Relaxed structures from a DFT study of Se on N's site in AlN (P63mc)

They can include metastable forms, forms that only their symmetry keeps from distorting, and reference structures, such as a clean host or a free molecule. Many lattices were held, and may come from another functional. Learned potentials proposed many of the starting structures, and made any amorphous part.

A supercell with the defect (80 Al, 79 N and 1 Se atoms, charge +1), relaxed in r2SCAN:
160
Lattice="-12.4285 0 0 6.2142 -5.3817 9.9579 -1.5536 13.4542 0" pbc="T T T"
Al -12.429 1.785 0.007
Al -6.218 1.797 0.014
Al -3.109 1.803 0.02
Al -4.661 4.482 0.003
Al -6.207 7.169 0.003
Al -3.115 7.169 0.003
Al -7.767 9.873 0.013
Al -4.661 9.867 0.002
Al -1.554 9.873 0.012
Al -12.424 12.559 0.011
Al -9.323 12.558 0.013
Al -6.211 12.562 0.005
Al -3.113 12.557 0.003
N -10.874 4.425 1.803
N -9.272 7.206 1.803
N -0.049 7.206 1.803
N -10.872 -0.902 1.905
N -7.768 -0.903 1.908
N -4.656 -0.89 1.902
N -1.56 -0.898 1.899
N -9.317 1.781 1.896
N -6.217 1.795 1.909
N -3.107 1.801 1.912
N -0.001 1.782 1.902
N -7.775 4.487 1.902
N -4.661 4.482 1.904
N -1.546 4.489 1.903
N -6.209 7.175 1.896
N -3.113 7.176 1.896
N -10.875 9.856 1.901
N -7.762 9.873 1.906
N -4.661 9.87 1.9
N -1.558 9.872 1.904
Al -10.875 6.278 1.956
Al -10.872 0.889 2.488
Al -7.763 0.89 2.491
Al -4.66 0.902 2.495
Al -1.561 0.893 2.487
Al -9.323 3.574 2.472
Al -6.216 3.588 2.494
Al -3.105 3.591 2.496
Al 0.003 3.575 2.475
Al -7.762 6.285 2.474
Al -4.661 6.276 2.481
Al -1.559 6.287 2.475
Al -9.312 8.973 2.478
Al -6.21 8.969 2.484
Al -3.111 8.971 2.485
Al -0.009 8.973 2.478
Al -10.875 11.654 2.492
Al -7.76 11.668 2.488
Al -4.664 11.661 2.492
Al -1.558 11.667 2.484
Se 1.553 6.276 4.296
N -9.321 -1.799 4.391
N -6.195 -1.77 4.389
N -3.115 -1.795 4.394
N -0.012 -1.767 4.382
N -7.747 0.875 4.39
N -4.658 0.906 4.397
N -1.578 0.882 4.388
N 1.555 0.886 4.391
N -9.293 3.519 4.383
N -0.028 3.52 4.384
N -6.217 3.585 4.396
N -3.104 3.591 4.397
N -7.705 6.286 4.385
N -4.66 6.27 4.378
N -1.616 6.288 4.385
N -9.281 9.029 4.388
N -6.208 8.969 4.389
N -3.112 8.974 4.391
N -0.041 9.03 4.389
Al -7.763 -0.91 4.973
Al -4.652 -0.879 4.986
Al -1.568 -0.899 4.974
Al 1.554 -0.905 4.979
Al -9.293 1.735 4.975
Al -0.028 1.735 4.973
Al -6.21 1.791 4.983
Al -3.112 1.798 4.983
Al -7.768 4.482 4.98
Al -4.661 4.483 4.972
Al -1.552 4.485 4.981
Al -6.166 7.177 4.98
Al -3.156 7.18 4.98
Al -7.73 9.917 4.975
Al -4.663 9.87 4.978
Al -1.589 9.922 4.98
Al 1.553 9.87 4.988
Al 1.554 4.147 5.102
Al -9.037 7.344 5.105
Al -0.285 7.345 5.106
N -6.21 -3.59 6.873
N -3.107 -3.595 6.874
N -0.004 -3.582 6.881
N 3.107 -3.593 6.887
N -7.771 -0.907 6.868
N -4.658 -0.892 6.896
N -1.551 -0.902 6.868
N 1.553 -0.902 6.878
N -6.213 1.792 6.894
N -3.108 1.795 6.895
N 0.001 1.788 6.871
N 3.106 1.787 6.872
N 1.554 4.441 6.935
N -7.777 4.49 6.878
N -4.661 4.494 6.867
N -1.543 4.492 6.878
N -9.287 7.197 6.937
N -6.21 7.175 6.88
N -3.11 7.176 6.88
N -0.034 7.199 6.939
Al -6.213 3.601 7.449
Al -3.108 3.603 7.45
Al -6.222 -1.798 7.455
Al -3.096 -1.804 7.453
Al -0.001 -1.79 7.475
Al 3.105 -1.793 7.471
Al -7.775 0.882 7.452
Al -4.659 0.899 7.481
Al -1.546 0.885 7.453
Al 1.553 0.89 7.469
Al -0.022 3.568 7.504
Al 3.129 3.568 7.504
Al -7.745 6.27 7.508
Al -4.66 6.28 7.477
Al -1.576 6.271 7.509
Al 1.553 6.278 7.461
Al -6.211 8.969 7.472
Al -3.108 8.97 7.474
Al -0.005 9 7.512
Al 3.11 8.997 7.509
N -6.234 -1.811 9.344
N -3.086 -1.813 9.343
N -1.532 0.885 9.342
N 4.639 0.885 9.341
N -6.218 3.615 9.34
N -3.103 3.616 9.341
N -4.661 -4.486 9.37
N -1.548 -4.49 9.371
N 1.554 -4.474 9.393
N 4.655 -4.479 9.391
N 0.001 -1.795 9.373
N 3.105 -1.793 9.371
N -4.66 0.897 9.43
N 1.553 0.894 9.366
N -0.007 3.583 9.387
N 3.114 3.584 9.387
N -7.764 6.281 9.39
N -4.66 6.282 9.373
N -1.556 6.28 9.391
N 1.552 6.278 9.359
Al -4.659 -0.967 9.879
Al -6.273 1.829 9.878
Al -3.048 1.829 9.879
Al -3.101 -3.6 9.956
Al -1.551 -0.901 9.954
Al 4.657 -0.9 9.954
Al -4.661 4.489 9.953
